Relaxed crystal structures

Tl2VF4 (I4/mmm), relaxed in r2SCAN+U:
{"group": "I4/mmm", "cell": {"a": 4.147, "c": 13.941}, "sites": [["Tl", "4e", 0, 0, 0.3498], ["V", "2a", 0, 0, 0], ["F", "4c", 0, 0.5, 0], ["F", "4e", 0, 0, 0.1492]]}

VF2 (I4/m), relaxed in r2SCAN+U:
{"group": "I4/m", "cell": {"a": 10.617, "c": 3.254}, "sites": [["V", "8h", 0.3509, 0.1695, 0], ["F", "8h", 0.1562, 0.206, 0], ["F", "8h", 0.5454, 0.1547, 0]]}

RbVF4 (P-62m), relaxed in r2SCAN+U:
{"group": "P-62m", "cell": {"a": 9.226, "c": 3.975}, "sites": [["Rb", "3g", 0.5775, 0, 0.5], ["V", "3f", 0.2402, 0, 0], ["F", "3f", 0.8275, 0, 0], ["F", "3g", 0.2394, 0, 0.5], ["F", "6j", 0.4612, 0.1707, 0]]}

CsRbV2F6 (P63/mmc), relaxed in r2SCAN+U:
{"group": "P6_3/mmc", "cell": {"a": 6.138, "c": 20.589}, "sites": [["Rb", "2a", 0, 0, 0], ["Rb", "2b", 0, 0, 0.25], ["Cs", "4f", "1/3", "2/3", 0.6301], ["V", "4f", "1/3", "2/3", 0.0528], ["V", "4f", "1/3", "2/3", 0.1839], ["F", "6g", 0.5, 0, 0], ["F", "12k", 0.1837, 0.3674, 0.1192], ["F", "6h", 0.4817, 0.9634, 0.25]]}

CsRb3V4F12 (P63/mmc), relaxed in r2SCAN+U:
{"group": "P6_3/mmc", "cell": {"a": 6.081, "c": 20.435}, "sites": [["Rb", "2a", 0, 0, 0], ["Cs", "2b", 0, 0, 0.25], ["Rb", "4f", "1/3", "2/3", 0.6298], ["V", "4f", "1/3", "2/3", 0.0532], ["V", "4f", "1/3", "2/3", 0.1842], ["F", "6g", 0.5, 0, 0], ["F", "12k", 0.1819, 0.3638, 0.1196], ["F", "6h", 0.4848, 0.9696, 0.25]]}

CsRb3V4F12 (P63/mmc), relaxed in HSE06:
{"group": "P6_3/mmc", "cell": {"a": 6.147, "c": 20.547}, "sites": [["Rb", "2a", 0, 0, 0], ["Cs", "2b", 0, 0, 0.25], ["Rb", "4f", "1/3", "2/3", 0.6293], ["V", "4f", "1/3", "2/3", 0.0527], ["V", "4f", "1/3", "2/3", 0.184], ["F", "6g", 0.5, 0, 0], ["F", "12k", 0.1848, 0.3696, 0.1192], ["F", "6h", 0.4819, 0.9638, 0.25]]}

CsRb3Mg2V2F12 (P63/mmc), relaxed in r2SCAN+U:
{"group": "P6_3/mmc", "cell": {"a": 5.984, "c": 20.296}, "sites": [["Rb", "2a", 0, 0, 0], ["Cs", "2b", 0, 0, 0.25], ["Rb", "4f", "1/3", "2/3", 0.6305], ["Mg", "4f", "1/3", "2/3", 0.0479], ["V", "4f", "1/3", "2/3", 0.1831], ["F", "6g", 0.5, 0, 0], ["F", "12k", 0.1868, 0.3736, 0.1148], ["F", "6h", 0.4864, 0.9728, 0.25]]}

CsRb3V4F12 (Im-3m), relaxed in r2SCAN+U:
{"group": "Im-3m", "cell": {"a": 8.42}, "sites": [["Cs", "2a", 0, 0, 0], ["Rb", "6b", 0, 0.5, 0.5], ["V", "8c", 0.25, 0.25, 0.25], ["F", "24h", 0, 0.2539, 0.2539]]}

CsRb3V4F12 (P63/mmc), relaxed in r2SCAN+U:
{"group": "P6_3/mmc", "cell": {"a": 6.002, "c": 19.633}, "sites": [["Rb", "2a", 0, 0, 0], ["Cs", "2c", "1/3", "2/3", 0.25], ["Rb", "4f", "1/3", "2/3", 0.6294], ["V", "4f", "1/3", "2/3", 0.0595], ["V", "4e", 0, 0, 0.1793], ["F", "6g", 0.5, 0, 0], ["F", "12k", 0.1656, 0.3312, 0.1196], ["F", "6h", 0.849, 0.698, 0.25]]}
